Relaxed point defects in Mg3CdTe4 (P-4m2)

Each is one defect in a periodic cell, named by the atoms that it adds and removes. Nearby atoms may have rearranged, and its site needn't be the most stable one. Unless it was free, the lattice is the bulk crystal's, which may come from another functional.

Co in place of one Cd atom (Cd5CoMg18Te24, charge +1, atomic moments summing to 3.4 μB), relaxed in HSE06:
48
Lattice="-9.1421 4.571 0 -9.1421 -9.1421 0 4.571 0 12.8945" pbc="T T T"
Mg -13.704 -4.59 0.014
Mg -4.576 -4.574 0.023
Mg -4.575 0.002 0.027
Te -9.142 -6.856 1.579
Te -13.74 -2.298 1.61
Te -9.155 -2.286 1.581
Te -4.553 -2.282 1.62
Te -9.137 2.29 1.599
Te -4.57 2.285 1.645
Mg -11.4 -6.884 3.209
Mg -6.882 -6.882 3.205
Mg -11.435 -2.291 3.173
Mg -6.864 -2.277 3.165
Mg -2.262 -2.257 3.215
Mg -6.87 2.31 3.216
Te -11.467 -4.57 4.791
Te -6.88 -4.557 4.783
Te -11.412 0 4.786
Te -6.825 0.007 4.791
Te -16.142 -4.561 4.878
Te -2.142 0.003 4.877
Cd -13.775 -4.586 6.392
Cd -9.17 -4.607 6.448
Cd -4.57 -4.582 6.385
Cd -4.51 -0.004 6.388
Cd -9.115 0.027 6.45
Co 0 -0.002 6.462
Te -9.149 -6.973 8.007
Te 0 -2.174 8.007
Te -4.572 -6.848 8.135
Te -9.146 -2.29 8.079
Te -4.576 -2.281 8.138
Te -4.58 2.287 8.142
Mg -6.922 -6.877 9.681
Mg -11.385 -2.3 9.714
Mg -6.9 -2.292 9.717
Mg -2.219 -2.287 9.686
Mg -6.924 2.298 9.693
Mg -2.229 2.253 9.682
Te -11.408 -4.598 11.279
Te -6.869 -4.591 11.275
Te -2.276 -4.568 11.281
Te -6.879 0.008 11.283
Te -2.288 -0.009 11.303
Te 2.276 0 11.3
Mg -4.574 -4.571 12.869
Mg -4.588 0.007 12.887
Mg -4.559 4.562 12.876

Co in place of one Cd atom (Cd5CoMg18Te24, atomic moments summing to 2.7 μB), relaxed in HSE06:
48
Lattice="-9.1421 4.571 0 -9.1421 -9.1421 0 4.571 0 12.8945" pbc="T T T"
Mg -13.706 -4.587 0.014
Mg -4.574 -4.572 0.024
Mg -4.578 0.007 0.026
Te -9.148 -6.86 1.572
Te -13.745 -2.301 1.615
Te -9.155 -2.29 1.576
Te -4.55 -2.281 1.628
Te -9.138 2.286 1.589
Te -4.574 2.284 1.646
Mg -11.404 -6.879 3.217
Mg -6.897 -6.883 3.217
Mg -11.438 -2.29 3.183
Mg -6.867 -2.287 3.18
Mg -2.254 -2.263 3.227
Mg -6.879 2.304 3.228
Te -11.476 -4.575 4.781
Te -6.87 -4.574 4.775
Te -11.414 -0.005 4.778
Te -6.811 -0.006 4.782
Te -16.149 -4.571 4.876
Te -2.14 0.002 4.875
Cd -13.779 -4.575 6.443
Cd -9.172 -4.604 6.433
Cd -4.572 -4.573 6.437
Cd -9.114 0.027 6.436
Cd -4.509 -0.003 6.444
Co -0.003 0.001 6.461
Te -9.151 -6.977 8.015
Te 0.004 -2.168 8.012
Te -4.573 -6.857 8.122
Te -9.14 -2.289 8.093
Te -4.563 -2.29 8.122
Te -4.577 2.282 8.123
Mg -6.888 -6.881 9.666
Mg -11.416 -2.286 9.698
Mg -6.863 -2.289 9.694
Mg -2.252 -2.267 9.672
Mg -6.888 2.301 9.677
Mg -2.265 2.264 9.672
Te -11.403 -4.59 11.278
Te -6.874 -4.592 11.273
Te -2.264 -4.556 11.281
Te -6.882 0.008 11.281
Te -2.28 -0.002 11.303
Te 2.271 -0.001 11.301
Mg -4.572 -4.574 12.857
Mg -4.587 0.004 12.875
Mg -4.561 4.562 12.867

Co in place of one Cd atom (Cd5CoMg18Te24, charge -1, atomic moments summing to 1.9 μB), relaxed in HSE06:
48
Lattice="-9.1421 4.571 0 -9.1421 -9.1421 0 4.571 0 12.8945" pbc="T T T"
Mg -13.708 -4.59 0.01
Mg -4.57 -4.557 0.012
Mg -4.577 0.002 0.007
Te -9.154 -6.861 1.586
Te -13.717 -2.287 1.593
Te -9.153 -2.289 1.578
Te -4.559 -2.276 1.63
Te -9.154 2.285 1.6
Te -4.557 2.275 1.628
Mg -6.868 -6.88 3.204
Mg -11.43 -2.29 3.203
Mg -6.871 -2.272 3.203
Mg -6.864 2.317 3.217
Mg -11.412 -6.93 3.265
Mg -2.272 -2.205 3.27
Te -16.091 -4.56 4.803
Te -11.436 -4.58 4.781
Te -6.873 -4.572 4.778
Te -11.412 0.006 4.779
Te -6.839 0.01 4.792
Te -2.086 0.004 4.923
Cd -13.777 -4.582 6.401
Cd -4.571 -4.572 6.44
Cd -4.471 0.011 6.39
Co 0.12 -0.035 6.43
Cd -9.159 -4.675 6.496
Cd -9.128 0.086 6.498
Te -9.175 -7.034 8.012
Te -0.041 -2.142 8.043
Te -4.587 -6.866 8.12
Te -9.153 -2.294 8.091
Te -4.585 -2.277 8.116
Te -4.593 2.286 8.117
Mg -6.943 -6.877 9.634
Mg -6.931 2.299 9.641
Mg -2.257 2.269 9.643
Mg -11.428 -2.293 9.693
Mg -6.88 -2.287 9.687
Mg -2.266 -2.281 9.668
Te -11.416 -4.591 11.288
Te -6.873 -4.591 11.272
Te -2.283 -4.569 11.296
Te -6.876 0.013 11.279
Te -2.294 -0.001 11.303
Te 2.276 -0.002 11.293
Mg -4.586 -4.585 12.873
Mg -4.588 0.012 12.881
Mg -4.572 4.563 12.879

Co in place of one Cd atom (Cd5CoMg18Te24, charge +3), relaxed in HSE06:
48
Lattice="-9.1421 4.571 0 -9.1421 -9.1421 0 4.571 0 12.8945" pbc="T T T"
Mg -13.7 -4.593 0.044
Mg -4.565 -4.574 0.075
Mg -4.582 0.018 0.094
Te -9.157 -6.873 1.542
Te -9.163 -2.286 1.567
Te -9.12 2.31 1.581
Te -13.766 -2.323 1.663
Te -4.529 -2.264 1.686
Te -4.577 2.295 1.73
Mg -11.357 -6.823 3.195
Mg -6.948 -6.79 3.18
Mg -2.203 -2.353 3.194
Mg -11.43 -2.282 3.168
Mg -6.883 -2.302 3.158
Mg -6.916 2.25 3.226
Te -11.541 -4.574 4.803
Te -6.872 -4.567 4.811
Te -11.407 -0.012 4.814
Te -6.739 -0.016 4.799
Te -1.985 -0.015 5.04
Te -16.336 -4.549 5.073
Cd -9.198 -4.477 6.342
Cd -9.079 -0.088 6.343
Cd -4.57 -4.565 6.443
Co -0.025 0.003 6.471
Cd -13.736 -4.535 6.563
Cd -4.546 -0.049 6.561
Te -9.148 -7.137 7.83
Te 0.046 -2.008 7.819
Te -4.585 -6.822 8.135
Te -9.128 -2.284 8.133
Te -4.528 -2.322 8.144
Te -4.58 2.281 8.104
Mg -6.825 -6.902 9.721
Mg -11.423 -2.274 9.734
Mg -6.829 -2.283 9.732
Mg -2.28 -2.236 9.728
Mg -2.316 2.226 9.715
Mg -6.817 2.331 9.744
Te -11.367 -4.613 11.247
Te -6.899 -4.603 11.263
Te -2.226 -4.532 11.28
Te -6.899 0.03 11.277
Te -2.252 0.004 11.325
Te 2.236 0.005 11.321
Mg -13.679 -4.583 12.823
Mg -4.567 -4.558 12.832
Mg -4.592 0.005 12.872

Co in place of one Cd atom (Cd5CoMg18Te24, charge -3, atomic moments summing to 1.9 μB), relaxed in HSE06:
48
Lattice="-9.1421 4.571 0 -9.1421 -9.1421 0 4.571 0 12.8945" pbc="T T T"
Mg -13.709 -4.587 0
Mg -13.713 -0.004 0.006
Mg -9.187 -0.001 0.001
Mg -4.583 0.019 0.007
Te -9.11 -6.842 1.562
Te -13.724 -2.298 1.599
Te -9.166 -2.305 1.57
Te -4.566 -2.279 1.592
Te -9.146 2.283 1.59
Te -4.581 2.291 1.627
Mg -11.397 -6.883 3.211
Mg -6.86 -6.887 3.247
Mg -11.429 -2.297 3.225
Mg -6.873 -2.285 3.197
Mg -2.284 -2.255 3.234
Mg -6.879 2.31 3.248
Te -6.938 -0.004 4.741
Te -16.072 -4.574 4.841
Te -11.358 -4.592 4.754
Te -6.887 -4.572 4.756
Te -11.403 0.006 4.758
Te -2.203 0.007 4.799
Co -0.014 -0.008 6.261
Cd -13.693 -4.576 6.407
Cd -4.573 -4.572 6.43
Cd -4.582 0.002 6.41
Cd -9.117 -4.789 6.67
Cd -9.153 0.21 6.654
Te -9.152 -7.227 8.097
Te -4.563 -6.861 8.123
Te -9.145 -2.283 8.066
Te -4.582 -2.305 8.139
Te -0.001 -1.935 8.094
Te -4.581 2.303 8.129
Mg -6.896 -6.915 9.633
Mg -2.254 -2.247 9.64
Mg -2.264 2.228 9.64
Mg -11.398 -2.28 9.661
Mg -6.89 -2.3 9.666
Mg -6.893 2.35 9.656
Te -11.397 -4.596 11.262
Te -6.879 -4.609 11.269
Te -2.26 -4.55 11.275
Te -6.886 0.017 11.268
Te -2.322 -0.009 11.344
Te 2.308 0.015 11.363
Mg -4.572 -4.571 12.839
Mg -13.667 -4.577 12.89

Co in place of one Cd atom (Cd5CoMg18Te24, charge -2, atomic moments summing to 1.5 μB), loosely relaxed in HSE06:
48
Lattice="-9.1421 4.571 0 -9.1421 -9.1421 0 4.571 0 12.8945" pbc="T T T"
Mg -13.715 -4.587 0.038
Mg -4.568 -4.575 0.039
Mg -4.588 0.016 0.039
Te -9.16 -2.298 1.536
Te -9.119 -6.852 1.555
Te -13.728 -2.295 1.641
Te -4.576 -2.284 1.637
Te -9.139 2.291 1.556
Te -4.585 2.288 1.663
Mg -11.387 -6.902 3.215
Mg -11.406 -2.285 3.205
Mg -6.905 -2.28 3.196
Mg -2.256 -2.24 3.225
Mg -6.887 -6.915 3.261
Mg -6.903 2.335 3.252
Te -11.392 -4.583 4.76
Te -6.884 -4.574 4.772
Te -11.424 0.009 4.768
Te -6.918 0.002 4.753
Te -2.177 0.002 4.808
Te -16.082 -4.579 4.888
Co -0.023 -0.012 6.35
Cd -13.718 -4.588 6.443
Cd -4.546 0.008 6.432
Cd -9.141 -4.661 6.502
Cd -4.577 -4.581 6.492
Cd -9.153 0.098 6.493
Te -9.14 -7.017 8.009
Te 0.005 -2.131 8.023
Te -4.56 -6.89 8.143
Te -9.139 -2.284 8.1
Te -4.572 2.308 8.144
Te -4.573 -2.295 8.153
Mg -6.902 -6.888 9.636
Mg -2.243 -2.28 9.644
Mg -6.892 2.316 9.65
Mg -2.246 2.274 9.63
Mg -11.422 -2.291 9.694
Mg -6.85 -2.3 9.704
Te -11.389 -4.589 11.284
Te -6.897 -4.608 11.291
Te -2.242 -4.565 11.288
Te -6.891 0.014 11.288
Te -2.27 0.001 11.293
Te 2.252 0.007 11.321
Mg -13.704 -4.57 12.85
Mg -4.57 -4.583 12.831
Mg -4.577 0.008 12.852

Co in place of one Cd atom (Cd5CoMg18Te24, charge +2, atomic moments summing to 2.7 μB), loosely relaxed in HSE06:
48
Lattice="-9.1421 4.571 0 -9.1421 -9.1421 0 4.571 0 12.8945" pbc="T T T"
Mg -13.714 -4.588 0.023
Mg -4.572 -4.573 0.026
Mg -4.574 0.004 0.043
Te -9.144 -6.855 1.573
Te -13.742 -2.294 1.607
Te -9.153 -2.287 1.583
Te -4.549 -2.284 1.618
Te -9.135 2.291 1.588
Te -4.571 2.288 1.642
Mg -11.439 -2.283 3.149
Mg -6.857 -2.277 3.143
Mg -11.399 -6.869 3.178
Mg -6.886 -6.864 3.176
Mg -2.256 -2.26 3.181
Mg -6.875 2.313 3.186
Te -11.479 -4.565 4.787
Te -6.873 -4.556 4.778
Te -11.416 0.012 4.781
Te -6.811 0.016 4.788
Te -16.146 -4.549 4.868
Te -2.141 0.007 4.869
Cd -13.783 -4.577 6.396
Cd -9.173 -4.587 6.381
Cd -4.575 -4.582 6.378
Cd -9.114 -0.009 6.38
Cd -4.508 -0.022 6.395
Co -0.001 -0.004 6.426
Te -9.148 -6.991 8.03
Te 0.001 -2.153 8.026
Te -4.579 -6.845 8.144
Te -9.145 -2.287 8.113
Te -4.563 -2.285 8.15
Te -4.579 2.288 8.14
Mg -6.893 -6.888 9.72
Mg -11.415 -2.3 9.743
Mg -6.872 -2.301 9.742
Mg -2.245 -2.288 9.724
Mg -2.263 2.233 9.723
Mg -6.89 2.301 9.73
Te -11.41 -4.605 11.278
Te -6.877 -4.597 11.286
Te -2.272 -4.569 11.291
Te -6.877 0.006 11.285
Te -2.281 -0.02 11.317
Te 2.272 -0.004 11.315
Mg -13.699 -4.577 12.881
Mg -4.575 -4.57 12.873
Mg -4.587 0.002 12.892

Cr in place of one Mg atom (Cd6CrMg17Te24, charge +4, atomic moments summing to 3.2 μB), relaxed in r2SCAN+rVV10:
48
Lattice="-9.1421 4.571 0 -9.1421 -9.1421 0 4.571 0 12.8945" pbc="T T T"
Te -9.214 -2.278 1.599
Te -4.594 -2.288 1.604
Te -9.13 2.283 1.602
Te -4.507 2.271 1.609
Te -8.981 -6.856 1.705
Te -13.889 -2.285 1.706
Mg -6.891 -2.274 3.124
Mg -6.813 2.283 3.122
Mg -11.401 -6.867 3.227
Cr -6.863 -6.847 3.22
Mg -11.45 -2.272 3.233
Mg -2.276 -2.287 3.154
Te -6.853 -4.714 4.698
Te -16.004 -4.421 4.693
Te -11.442 -4.571 4.796
Te -11.416 0.021 4.805
Te -6.864 0.008 4.756
Te -2.299 -0.018 4.804
Cd -9.186 -4.617 6.438
Cd -9.116 0.004 6.442
Cd -4.577 -0.005 6.442
Cd -4.523 -4.61 6.453
Cd -13.686 -4.53 6.461
Cd -0.03 0.047 6.458
Te -9.129 -6.852 8.146
Te -4.605 -6.847 8.141
Te -9.071 -2.316 8.067
Te -4.607 -2.3 8.072
Te 0.033 -2.261 8.079
Te -4.649 2.306 8.075
Mg -11.387 -2.3 9.631
Mg -2.282 -2.268 9.655
Mg -2.33 2.284 9.669
Mg -6.858 -6.843 9.789
Mg -6.832 -2.318 9.76
Mg -6.859 2.305 9.788
Te -11.418 -4.562 11.249
Te -2.28 -4.576 11.221
Te -6.89 -0.021 11.319
Te -2.308 0.001 11.259
Te -6.849 -4.567 11.391
Te 2.299 0.021 11.361
Mg -9.186 -4.63 12.886
Mg -4.499 -4.53 12.881
Mg -0.047 -4.525 12.871
Mg -4.566 0.004 12.885
Mg -0.021 -0.004 12.883
Mg -4.511 4.525 12.875

Cr in place of one Mg atom (Cd6CrMg17Te24, charge +2, atomic moments summing to 2 μB), relaxed in r2SCAN+rVV10:
48
Lattice="-9.1421 4.571 0 -9.1421 -9.1421 0 4.571 0 12.8945" pbc="T T T"
Te -9.207 -2.282 1.604
Te -4.588 -2.283 1.602
Te -9.135 2.275 1.606
Te -4.515 2.269 1.602
Te -8.997 -6.859 1.704
Te -13.881 -2.276 1.71
Mg -6.89 -2.252 3.128
Mg -6.83 2.255 3.129
Cr -6.867 -6.853 3.224
Mg -2.291 -2.28 3.179
Mg -11.423 -6.88 3.255
Mg -11.441 -2.26 3.257
Te -6.862 -4.713 4.699
Te -15.986 -4.428 4.693
Te -11.442 -4.569 4.773
Te -11.427 0.024 4.786
Te -6.852 0.001 4.778
Te -2.273 -0.018 4.791
Cd -9.129 0.009 6.445
Cd -4.572 0.002 6.441
Cd -9.199 -4.608 6.468
Cd -4.512 -4.59 6.472
Cd -13.671 -4.543 6.491
Cd -0.048 0.025 6.483
Te -9.123 -6.855 8.131
Te -4.601 -6.847 8.126
Te -9.098 -2.305 8.065
Te -4.6 -2.293 8.081
Te 0.046 -2.27 8.091
Te -4.605 2.295 8.085
Mg -11.398 -2.292 9.639
Mg -2.28 -2.273 9.639
Mg -6.848 -2.304 9.717
Mg -6.852 2.29 9.743
Mg -2.31 2.288 9.673
Mg -6.863 -6.842 9.756
Te -2.286 -4.575 11.235
Te -11.416 -4.556 11.263
Te -6.883 -0.025 11.318
Te -2.301 -0.002 11.26
Te 2.31 0.017 11.343
Te -6.855 -4.563 11.374
Mg -9.183 -4.62 12.892
Mg -4.514 -4.525 12.874
Mg -0.05 -4.514 12.862
Mg -4.571 0.001 12.872
Mg -0.021 -0.011 12.866
Mg -4.518 4.514 12.877

Cr in place of one Mg atom (Cd6CrMg17Te24, atomic moments summing to 3.3 μB), relaxed in r2SCAN+rVV10:
48
Lattice="-9.1421 4.571 0 -9.1421 -9.1421 0 4.571 0 12.8945" pbc="T T T"
Mg -9.134 -9.119 0.008
Mg -9.134 -0.001 0.012
Mg -4.584 0 0.012
Te -9.131 -6.823 1.609
Te -13.723 -2.277 1.593
Te -9.149 -2.295 1.602
Te -4.578 -2.298 1.603
Te -9.14 2.297 1.606
Te -4.574 2.293 1.608
Mg -11.419 -6.851 3.198
Cr -6.85 -6.857 3.165
Mg -11.444 -2.288 3.195
Mg -6.867 -2.335 3.193
Mg -2.289 -2.282 3.2
Mg -6.857 2.344 3.206
Te -6.874 -4.68 4.78
Te -11.433 -4.569 4.792
Te -15.988 -4.465 4.805
Te -11.432 0 4.785
Te -6.86 0.001 4.757
Te -2.284 0.003 4.787
Cd -4.577 -4.601 6.442
Cd -9.137 0.004 6.433
Cd -4.583 -0.001 6.427
Cd -13.706 -4.565 6.463
Cd -9.157 -4.595 6.458
Cd -0.001 0.015 6.452
Te -9.151 -6.862 8.143
Te -4.563 -6.861 8.138
Te -9.123 -2.286 8.094
Te -4.58 -2.294 8.083
Te 0.011 -2.283 8.102
Te -4.584 2.278 8.104
Mg -6.856 -6.861 9.712
Mg -11.404 -2.287 9.69
Mg -6.848 -2.282 9.693
Mg -2.289 -2.282 9.669
Mg -6.856 2.291 9.705
Mg -2.307 2.282 9.701
Te -11.427 -4.57 11.293
Te -6.856 -4.566 11.29
Te -2.28 -4.563 11.272
Te -6.843 0.001 11.295
Te -2.289 -0.008 11.292
Te 2.283 -0.001 11.317
Mg -9.14 -4.567 12.888
Mg -4.564 -4.569 12.875
Mg -9.141 -0.003 12.874

Cr in place of one Mg atom (Cd6CrMg17Te24, charge -2, atomic moments summing to 3.3 μB), relaxed in r2SCAN+rVV10:
48
Lattice="-9.1421 4.571 0 -9.1421 -9.1421 0 4.571 0 12.8945" pbc="T T T"
Mg -9.155 -9.11 0.036
Mg -9.162 -4.598 0.046
Mg -13.715 -4.549 0.005
Mg -13.712 -0.025 0.006
Mg -9.142 -0.006 0.023
Te -9.167 -6.859 1.613
Te -13.68 -2.285 1.566
Te -9.133 -2.285 1.619
Te -4.576 -2.284 1.582
Te -9.149 2.284 1.607
Te -4.586 2.284 1.585
Cr -6.831 -6.843 3.098
Mg -11.432 -6.848 3.191
Mg -11.452 -2.295 3.192
Mg -6.844 -2.299 3.224
Mg -2.302 -2.281 3.202
Mg -6.856 2.308 3.216
Te -6.86 -4.606 4.711
Te -15.984 -4.523 4.693
Te -11.422 -4.571 4.791
Te -11.455 0.003 4.771
Te -6.868 0.005 4.776
Te -2.28 0.001 4.776
Cd -13.77 -4.572 6.403
Cd -9.079 -4.561 6.443
Cd -4.647 -4.562 6.419
Cd -4.569 0.004 6.447
Cd 0.08 -0.013 6.431
Cd -9.168 -0.012 6.477
Te -9.13 -6.856 8.116
Te -4.562 -6.856 8.108
Te -4.563 -2.285 8.129
Te 0.003 -2.293 8.142
Te -4.559 2.296 8.121
Te -9.144 -2.292 8.155
Mg -6.852 -6.851 9.683
Mg -11.435 -2.285 9.712
Mg -6.855 -2.284 9.706
Mg -2.276 -2.3 9.71
Mg -6.851 2.284 9.691
Mg -2.264 2.294 9.691
Te -11.447 -4.577 11.312
Te -6.85 -4.574 11.297
Te -2.31 -4.575 11.324
Te -6.841 0.007 11.304
Te -2.295 0.001 11.302
Te 2.289 0 11.295
Mg 0.002 0.004 12.889

Cr in place of one Mg atom (Cd6CrMg17Te24, charge -1, atomic moments summing to 3.8 μB), relaxed in r2SCAN+rVV10:
48
Lattice="-9.1421 4.571 0 -9.1421 -9.1421 0 4.571 0 12.8945" pbc="T T T"
Mg -9.145 -9.108 0.023
Mg -9.154 -4.591 0.018
Mg -13.711 -4.539 0.02
Mg -13.711 -0.022 0.019
Mg -9.139 0 0.013
Mg -4.566 0.01 0.01
Te -9.17 -6.851 1.594
Te -13.694 -2.28 1.593
Te -9.13 -2.284 1.606
Te -4.573 -2.282 1.602
Te -9.147 2.289 1.604
Te -4.59 2.291 1.606
Cr -6.861 -6.879 3.122
Mg -11.42 -6.839 3.187
Mg -11.443 -2.291 3.186
Mg -6.854 -2.324 3.227
Mg -2.29 -2.281 3.208
Mg -6.865 2.31 3.227
Te -6.856 -4.625 4.741
Te -11.425 -4.565 4.805
Te -15.996 -4.541 4.754
Te -11.436 0.001 4.794
Te -6.862 -0.007 4.787
Te -2.278 0.009 4.793
Cd -13.755 -4.578 6.419
Cd -9.091 -4.567 6.414
Cd -4.63 -4.573 6.418
Cd -9.149 -0.003 6.448
Cd -4.57 -0.001 6.441
Cd 0.054 -0.009 6.423
Te -9.137 -6.857 8.106
Te -4.567 -6.858 8.109
Te -9.144 -2.285 8.118
Te -4.572 -2.284 8.113
Te -0.001 -2.29 8.122
Te -4.563 2.281 8.118
Mg -6.854 -6.852 9.69
Mg -11.432 -2.282 9.701
Mg -6.858 -2.276 9.698
Mg -2.29 -2.289 9.699
Mg -6.851 2.286 9.695
Mg -2.274 2.292 9.694
Te -11.429 -4.571 11.299
Te -6.86 -4.566 11.285
Te -2.288 -4.567 11.302
Te -6.85 0.008 11.299
Te -2.282 0.002 11.299
Te 2.284 -0.001 11.292

Cr in place of one Mg atom (Cd6CrMg17Te24, charge +1, atomic moments summing to 2.7 μB), relaxed in r2SCAN+rVV10:
48
Lattice="-9.1421 4.571 0 -9.1421 -9.1421 0 4.571 0 12.8945" pbc="T T T"
Mg -18.226 -4.583 0.021
Mg -9.073 -4.564 0.017
Mg -4.587 0.008 0
Te -13.779 -2.245 1.55
Te -9.178 -2.288 1.604
Te -4.584 -2.287 1.599
Te -9.131 2.282 1.612
Te -4.52 2.296 1.619
Te -8.992 -6.855 1.726
Cr -6.755 -6.875 3.192
Mg -11.459 -2.271 3.196
Mg -6.877 -2.313 3.164
Mg -2.292 -2.281 3.188
Mg -6.836 2.323 3.171
Mg -11.394 -6.869 3.254
Te -6.92 -4.713 4.746
Te -11.453 -4.555 4.775
Te -16.08 -4.436 4.781
Te -11.442 0.005 4.775
Te -6.874 0.004 4.753
Te -2.298 -0.015 4.8
Cd -4.568 -4.607 6.432
Cd -13.719 -4.536 6.445
Cd -9.144 0.003 6.434
Cd -4.607 -0.002 6.43
Cd -9.203 -4.601 6.482
Cd -0.072 0.005 6.515
Te -4.589 -6.854 8.124
Te -9.117 -2.293 8.091
Te -4.603 -2.306 8.064
Te 0.017 -2.298 8.119
Te -4.608 2.303 8.069
Te -9.158 -6.856 8.16
Mg -6.861 -6.861 9.73
Mg -11.41 -2.291 9.665
Mg -6.845 -2.309 9.708
Mg -2.307 -2.282 9.653
Mg -6.846 2.313 9.72
Mg -2.336 2.286 9.688
Te -11.415 -4.567 11.279
Te -6.811 -4.585 11.34
Te -2.281 -4.569 11.251
Te -6.827 -0.003 11.276
Te -2.291 -0.006 11.274
Te 2.314 0.018 11.356
Mg 0.012 -4.508 12.816
Mg -9.132 -4.602 12.865
Mg -4.556 -0.001 12.89

Cr in place of one Mg atom (Cd6CrMg17Te24, charge +3, atomic moments summing to 1.4 μB), relaxed in r2SCAN+rVV10:
48
Lattice="-9.1421 4.571 0 -9.1421 -9.1421 0 4.571 0 12.8945" pbc="T T T"
Te -9.197 -2.286 1.596
Te -4.576 -2.287 1.595
Te -9.12 2.282 1.598
Te -4.51 2.272 1.589
Te -8.985 -6.855 1.704
Te -13.886 -2.283 1.715
Mg -6.878 -2.262 3.117
Mg -6.812 2.284 3.117
Mg -11.418 -6.864 3.229
Cr -6.864 -6.845 3.222
Mg -11.431 -2.278 3.239
Mg -2.269 -2.287 3.163
Te -6.838 -4.716 4.693
Te -16.015 -4.407 4.694
Te -11.444 -4.57 4.774
Te -11.403 0.017 4.777
Te -6.846 0.015 4.752
Te -2.297 -0.008 4.777
Cd -9.104 0.003 6.448
Cd -9.203 -4.609 6.457
Cd -4.487 -4.594 6.476
Cd -13.662 -4.538 6.49
Cd -4.567 0.006 6.458
Cd -0.062 0.028 6.489
Te -9.145 -6.842 8.131
Te -4.602 -6.844 8.126
Te -9.066 -2.306 8.056
Te -4.585 -2.292 8.069
Te 0.035 -2.269 8.076
Te -4.647 2.306 8.079
Mg -11.388 -2.302 9.622
Mg -6.827 -2.307 9.731
Mg -2.277 -2.274 9.655
Mg -2.332 2.279 9.672
Mg -6.87 -6.85 9.757
Mg -6.87 2.287 9.769
Te -11.413 -4.557 11.249
Te -2.27 -4.586 11.22
Te -6.876 -0.029 11.323
Te -2.3 -0.001 11.258
Te 2.305 0.017 11.343
Te -6.842 -4.567 11.37
Mg -9.177 -4.628 12.871
Mg -4.497 -4.528 12.863
Mg -0.043 -4.524 12.856
Mg -4.56 0.002 12.874
Mg -0.021 -0.011 12.864
Mg -4.515 4.522 12.867

Cr in place of one Mg atom (Cd6CrMg17Te24, charge +2, atomic moments summing to 2.1 μB), relaxed in HSE06:
48
Lattice="-9.1421 4.571 0 -9.1421 -9.1421 0 4.571 0 12.8945" pbc="T T T"
Mg -13.754 -4.619 -0.001
Te -9.205 -2.28 1.597
Te -4.583 -2.282 1.595
Te -9.136 2.275 1.6
Te -4.514 2.27 1.595
Te -9.028 -6.86 1.68
Te -13.88 -2.277 1.716
Mg -6.886 -2.244 3.11
Mg -6.829 2.249 3.109
Cr -6.9 -6.863 3.221
Mg -2.289 -2.279 3.169
Mg -11.429 -6.88 3.25
Mg -11.435 -2.261 3.251
Te -6.862 -4.699 4.69
Te -15.984 -4.451 4.691
Te -11.437 -4.571 4.763
Te -11.423 0.025 4.776
Te -6.852 0.003 4.767
Te -2.272 -0.018 4.78
Cd -9.128 0.011 6.445
Cd -4.57 0.002 6.437
Cd -9.2 -4.608 6.473
Cd -4.501 -4.59 6.475
Cd -13.66 -4.542 6.495
Cd -0.054 0.028 6.485
Te -9.122 -6.855 8.142
Te -4.596 -6.846 8.136
Te -9.101 -2.303 8.078
Te -4.597 -2.292 8.091
Te 0.043 -2.269 8.101
Te -4.6 2.295 8.095
Mg -11.398 -2.291 9.656
Mg -6.849 -2.302 9.725
Mg -2.279 -2.27 9.652
Mg -6.85 2.29 9.747
Mg -2.307 2.285 9.685
Mg -6.859 -6.844 9.764
Te -2.285 -4.572 11.243
Te -11.415 -4.559 11.271
Te -6.882 -0.022 11.322
Te -2.298 -0.002 11.27
Te 2.31 0.015 11.344
Te -6.857 -4.564 11.375
Mg -4.516 -4.518 12.87
Mg -0.05 -4.513 12.863
Mg -4.571 0.003 12.872
Mg -0.018 -0.01 12.867
Mg -4.518 4.507 12.872

Cr in place of one Mg atom (Cd6CrMg17Te24, charge +1, atomic moments summing to 2.7 μB), relaxed in HSE06:
48
Lattice="-9.1421 4.571 0 -9.1421 -9.1421 0 4.571 0 12.8945" pbc="T T T"
Mg -9.079 -4.55 0.011
Mg -9.13 0.007 0.001
Mg -4.584 0.019 0.01
Mg -9.093 4.551 0.018
Te -13.743 -2.216 1.526
Te -9.166 -2.283 1.604
Te -4.576 -2.274 1.601
Te -9.135 2.286 1.614
Te -4.529 2.308 1.624
Te -9.015 -6.853 1.7
Cr -6.753 -6.969 3.123
Mg -11.448 -2.261 3.192
Mg -6.869 -2.324 3.158
Mg -2.291 -2.277 3.191
Mg -6.845 2.304 3.176
Mg -11.402 -6.859 3.254
Te -6.897 -4.765 4.681
Te -16.093 -4.471 4.786
Te -11.455 -4.545 4.772
Te -11.442 0.008 4.775
Te -6.877 -0.014 4.754
Te -2.305 -0.006 4.795
Cd -4.571 -4.613 6.431
Cd -9.15 0.002 6.443
Cd -4.608 0.002 6.436
Cd -9.18 -4.612 6.451
Cd -13.72 -4.532 6.455
Cd -0.09 0.01 6.524
Te -4.588 -6.851 8.137
Te -9.116 -2.308 8.088
Te -4.606 -2.308 8.071
Te 0.008 -2.294 8.132
Te -4.6 2.306 8.086
Te -9.156 -6.848 8.164
Mg -6.861 -6.857 9.741
Mg -11.406 -2.29 9.677
Mg -6.849 -2.303 9.713
Mg -2.312 -2.277 9.668
Mg -6.848 2.318 9.724
Mg -2.328 2.291 9.704
Te -11.415 -4.561 11.297
Te -6.817 -4.579 11.343
Te -2.28 -4.568 11.262
Te -6.824 0.006 11.277
Te -2.289 -0.001 11.289
Te 2.308 0.02 11.358
Mg 0.016 -4.482 12.814
Mg -9.132 -4.587 12.876
